Relaxed structures: ZrTa2Ir9

One point defect at a time was put into ZrTa2Ir9: Ta vacancy; Ir vacancy (site 3 of 4); Ir vacancy (site 4 of 4). The perfect cell has 24 atoms. Its lattice was held, and the atoms relaxed.

ZrTa2Ir9 (P4/mmm), relaxed in r2SCAN (our DFT code):
{"group": "P4/mmm", "cell": {"a": 3.918, "c": 11.75}, "sites": [["Ir", "1c", 0.5, 0.5, 0], ["Ir", "2e", 0, 0.5, 0.5], ["Ir", "2h", 0.5, 0.5, 0.3355], ["Ir", "4i", 0, 0.5, 0.1723], ["Ta", "2g", 0, 0, 0.3328], ["Zr", "1a", 0, 0, 0]]}

ZrTa2Ir9 (P4/mmm), relaxed in PBEsol (our DFT code):
{"group": "P4/mmm", "cell": {"a": 3.9, "c": 11.697}, "sites": [["Ir", "1c", 0.5, 0.5, 0], ["Ir", "2e", 0, 0.5, 0.5], ["Ir", "2h", 0.5, 0.5, 0.3353], ["Ir", "4i", 0, 0.5, 0.1718], ["Ta", "2g", 0, 0, 0.3328], ["Zr", "1a", 0, 0, 0]]}

ZrTa2Ir9 (P4/mmm), relaxed in BEEF-vdW (VASP):
{"group": "P4/mmm", "cell": {"a": 3.952, "c": 11.847}, "sites": [["Ir", "1c", 0.5, 0.5, 0], ["Ir", "2e", 0, 0.5, 0.5], ["Ir", "2h", 0.5, 0.5, 0.3355], ["Ir", "4i", 0, 0.5, 0.1721], ["Ta", "2g", 0, 0, 0.3329], ["Zr", "1a", 0, 0, 0]]}

ZrTa2Ir9 (P4/mmm), relaxed in r2SCAN+SOC (our DFT code):
{"group": "P4/mmm", "cell": {"a": 3.917, "c": 11.754}, "sites": [["Ir", "1c", 0.5, 0.5, 0], ["Ir", "2e", 0, 0.5, 0.5], ["Ir", "2h", 0.5, 0.5, 0.3356], ["Ir", "4i", 0, 0.5, 0.1723], ["Ta", "2g", 0, 0, 0.3329], ["Zr", "1a", 0, 0, 0]]}

A neutral Ta vacancy in ZrTa2Ir9 (P4/mmm), 24-atom cell, relaxed in r2SCAN (our DFT code):
{"group": "I4mm", "cell": {"a": 5.54, "c": 23.501}, "sites": [["Ir", "4b", 0, 0.5, 0.1674], ["Ir", "4b", 0, 0.5, 0.3321], ["Ir", "4b", 0, 0.5, 0.4999], ["Ir", "8c", 0.2436, 0.2436, 0.0884], ["Ir", "8c", 0.2465, 0.2465, 0.2485], ["Ir", "8c", 0.25, 0.25, 0.4137], ["Ta", "2a", 0, 0, 0.3326], ["Ta", "2a", 0, 0, 0.6667], ["Ta", "2a", 0, 0, 0.8274], ["Zr", "2a", 0, 0, 0.0001], ["Zr", "2a", 0, 0, 0.5058]]}

A neutral Ta vacancy in ZrTa2Ir9 (P4/mmm), 24-atom cell, relaxed in PBEsol (our DFT code):
{"group": "I4mm", "cell": {"a": 5.516, "c": 23.393}, "sites": [["Ir", "4b", 0, 0.5, 0], ["Ir", "4b", 0, 0.5, 0.1674], ["Ir", "4b", 0, 0.5, 0.3321], ["Ir", "8c", 0.2438, 0.2438, 0.0882], ["Ir", "8c", 0.2463, 0.2463, 0.2484], ["Ir", "8c", 0.25, 0.25, 0.4139], ["Ta", "2a", 0, 0, 0.3326], ["Ta", "2a", 0, 0, 0.6667], ["Ta", "2a", 0, 0, 0.8278], ["Zr", "2a", 0, 0, 0.0002], ["Zr", "2a", 0, 0, 0.5053]]}

A neutral Ta vacancy in ZrTa2Ir9 (P4/mmm), 24-atom cell, relaxed in BEEF-vdW (VASP):
{"group": "I4mm", "cell": {"a": 5.589, "c": 23.694}, "sites": [["Ir", "4b", 0, 0.5, 0.1674], ["Ir", "4b", 0, 0.5, 0.3322], ["Ir", "4b", 0, 0.5, 0.4999], ["Ir", "8c", 0.2444, 0.2444, 0.0881], ["Ir", "8c", 0.2469, 0.2469, 0.2486], ["Ir", "8c", 0.25, 0.25, 0.4138], ["Ta", "2a", 0, 0, 0.3326], ["Ta", "2a", 0, 0, 0.6667], ["Ta", "2a", 0, 0, 0.8277], ["Zr", "2a", 0, 0, 0.0001], ["Zr", "2a", 0, 0, 0.5054]]}

A neutral Ta vacancy in ZrTa2Ir9 (P4/mmm), 24-atom cell, relaxed in r2SCAN+SOC (our DFT code):
{"group": "I4mm", "cell": {"a": 5.539, "c": 23.509}, "sites": [["Ir", "4b", 0, 0.5, 0], ["Ir", "4b", 0, 0.5, 0.1675], ["Ir", "4b", 0, 0.5, 0.332], ["Ir", "8c", 0.2434, 0.2434, 0.0884], ["Ir", "8c", 0.2465, 0.2465, 0.2485], ["Ir", "8c", 0.25, 0.25, 0.4137], ["Ta", "2a", 0, 0, 0.3326], ["Ta", "2a", 0, 0, 0.6667], ["Ta", "2a", 0, 0, 0.8276], ["Zr", "2a", 0, 0, 0.5055], ["Zr", "2a", 0, 0, 0.9999]]}

A neutral Ir vacancy (site 3 of 4) in ZrTa2Ir9 (P4/mmm), 24-atom cell, relaxed in r2SCAN (our DFT code):
{"group": "I4mm", "cell": {"a": 5.54, "c": 23.501}, "sites": [["Ir", "2a", 0, 0, 0.0009], ["Ir", "2a", 0, 0, 0.3309], ["Ir", "2a", 0, 0, 0.501], ["Ir", "2a", 0, 0, 0.6675], ["Ir", "2a", 0, 0, 0.8313], ["Ir", "8c", 0.2453, 0.2453, 0.0875], ["Ir", "8c", 0.2474, 0.2474, 0.2489], ["Ir", "8c", 0.2499, 0.2499, 0.4137], ["Ta", "4b", 0, 0.5, 0.1668], ["Ta", "4b", 0, 0.5, 0.3328], ["Zr", "4b", 0, 0.5, 0.0006]]}

A neutral Ir vacancy (site 3 of 4) in ZrTa2Ir9 (P4/mmm), 24-atom cell, relaxed in PBEsol (our DFT code):
{"group": "I4mm", "cell": {"a": 5.516, "c": 23.393}, "sites": [["Ir", "2a", 0, 0, 0.0009], ["Ir", "2a", 0, 0, 0.331], ["Ir", "2a", 0, 0, 0.5009], ["Ir", "2a", 0, 0, 0.6674], ["Ir", "2a", 0, 0, 0.8314], ["Ir", "8c", 0.2456, 0.2456, 0.0872], ["Ir", "8c", 0.2474, 0.2474, 0.2489], ["Ir", "8c", 0.2499, 0.2499, 0.4139], ["Ta", "4b", 0, 0.5, 0.1667], ["Ta", "4b", 0, 0.5, 0.3329], ["Zr", "4b", 0, 0.5, 0.0006]]}

A neutral Ir vacancy (site 3 of 4) in ZrTa2Ir9 (P4/mmm), 24-atom cell, relaxed in BEEF-vdW (VASP):
{"group": "I4mm", "cell": {"a": 5.589, "c": 23.694}, "sites": [["Ir", "2a", 0, 0, 0.001], ["Ir", "2a", 0, 0, 0.3309], ["Ir", "2a", 0, 0, 0.5008], ["Ir", "2a", 0, 0, 0.6675], ["Ir", "2a", 0, 0, 0.8314], ["Ir", "8c", 0.2453, 0.2453, 0.0876], ["Ir", "8c", 0.2472, 0.2472, 0.2488], ["Ir", "8c", 0.2499, 0.2499, 0.4138], ["Ta", "4b", 0, 0.5, 0.1668], ["Ta", "4b", 0, 0.5, 0.3327], ["Zr", "4b", 0, 0.5, 0.0006]]}

A neutral Ir vacancy (site 3 of 4) in ZrTa2Ir9 (P4/mmm), 24-atom cell, relaxed in r2SCAN+SOC (our DFT code):
{"group": "I4mm", "cell": {"a": 5.539, "c": 23.509}, "sites": [["Ir", "2a", 0, 0, 0.0009], ["Ir", "2a", 0, 0, 0.331], ["Ir", "2a", 0, 0, 0.501], ["Ir", "2a", 0, 0, 0.6675], ["Ir", "2a", 0, 0, 0.8313], ["Ir", "8c", 0.2454, 0.2454, 0.0875], ["Ir", "8c", 0.2473, 0.2473, 0.2489], ["Ir", "8c", 0.2499, 0.2499, 0.4137], ["Ta", "4b", 0, 0.5, 0.1668], ["Ta", "4b", 0, 0.5, 0.3328], ["Zr", "4b", 0, 0.5, 0.0006]]}

A neutral Ir vacancy (site 4 of 4) in ZrTa2Ir9 (P4/mmm), 24-atom cell, relaxed in r2SCAN (our DFT code):
23
Lattice="-3.9175 3.9175 0 -3.9175 -3.9175 0 0 3.9175 11.7503" pbc="T T T"
Zr -3.918 -3.813 0.067
Zr -3.918 -0.105 0.067
Ir -5.876 0 2.036
Ir -1.959 0 2.036
Ir -3.918 1.959 2.032
Ta -3.918 -0.05 3.878
Ir -5.865 1.959 3.93
Ir -1.97 1.959 3.93
Ta -3.918 3.968 3.878
Ir -3.918 1.959 5.844
Ir -3.918 -1.959 5.863
Ir -5.876 0 5.867
Ir -1.959 0 5.867
Ta -3.918 -0.007 7.84
Ir -5.874 1.959 7.804
Ir -1.961 1.959 7.804
Ta -3.918 3.925 7.84
Ir -3.918 1.959 9.723
Ir -5.876 3.918 9.731
Ir -1.959 3.918 9.731
Ir -3.918 5.876 9.728
Ir -5.8 5.876 11.744
Ir -2.035 5.876 11.744

A neutral Ir vacancy (site 4 of 4) in ZrTa2Ir9 (P4/mmm), 24-atom cell, relaxed in PBEsol (our DFT code):
23
Lattice="-3.9004 3.9004 0 -3.9004 -3.9004 0 0 3.9004 11.6966" pbc="T T T"
Zr -3.9 -3.795 0.067
Zr -3.9 -0.105 0.067
Ir -5.851 0 2.018
Ir -1.95 0 2.018
Ir -3.9 1.95 2.017
Ta -3.9 -0.053 3.856
Ir -5.836 1.95 3.91
Ir -1.964 1.95 3.91
Ta -3.9 3.953 3.856
Ir -3.9 -1.95 5.837
Ir -5.851 0 5.838
Ir -1.95 0 5.838
Ir -3.9 1.95 5.819
Ta -3.9 -0.007 7.804
Ir -5.849 1.95 7.771
Ir -1.952 1.95 7.771
Ta -3.9 3.907 7.804
Ir -3.9 1.95 9.683
Ir -5.851 3.9 9.695
Ir -1.95 3.9 9.695
Ir -3.9 5.851 9.692
Ir -5.774 5.851 11.693
Ir -2.027 5.851 11.693

A neutral Ir vacancy (site 4 of 4) in ZrTa2Ir9 (P4/mmm), 24-atom cell, relaxed in BEEF-vdW (VASP):
23
Lattice="-3.9517 3.9517 0 -3.9517 -3.9517 0 0 3.9517 11.8471" pbc="T T T"
Zr -3.952 -3.853 0.063
Zr -3.952 -0.099 0.063
Ir -5.928 0 2.05
Ir -1.976 0 2.05
Ir -3.952 1.976 2.048
Ta -3.952 -0.048 3.913
Ta -3.952 4 3.913
Ir -5.922 1.976 3.96
Ir -1.981 1.976 3.96
Ir -3.952 -1.976 5.914
Ir -5.928 0 5.915
Ir -1.976 0 5.915
Ir -3.952 1.976 5.893
Ta -3.952 -0.007 7.903
Ir -5.925 1.976 7.869
Ir -1.979 1.976 7.869
Ta -3.952 3.958 7.903
Ir -3.952 1.976 9.805
Ir -5.928 3.952 9.813
Ir -1.976 3.952 9.813
Ir -3.952 5.928 9.81
Ir -5.857 5.928 11.844
Ir -2.046 5.928 11.844

A neutral Ir vacancy (site 4 of 4) in ZrTa2Ir9 (P4/mmm), 24-atom cell, relaxed in r2SCAN+SOC (our DFT code):
23
Lattice="-3.9169 3.9169 0 -3.9169 -3.9169 0 0 3.9169 11.7543" pbc="T T T"
Zr -3.917 -3.811 0.065
Zr -3.917 -0.106 0.065
Ir -5.875 0 2.035
Ir -1.958 0 2.035
Ir -3.917 1.958 2.033
Ta -3.917 -0.051 3.881
Ir -5.863 1.958 3.931
Ir -1.971 1.958 3.931
Ta -3.917 3.968 3.881
Ir -3.917 1.958 5.848
Ir -3.917 -1.958 5.863
Ir -5.875 0 5.867
Ir -1.958 0 5.867
Ta -3.917 -0.007 7.842
Ir -5.873 1.958 7.807
Ir -1.961 1.958 7.807
Ta -3.917 3.924 7.842
Ir -3.917 1.958 9.726
Ir -5.875 3.917 9.736
Ir -1.958 3.917 9.736
Ir -3.917 5.875 9.733
Ir -5.798 5.875 11.75
Ir -2.036 5.875 11.75
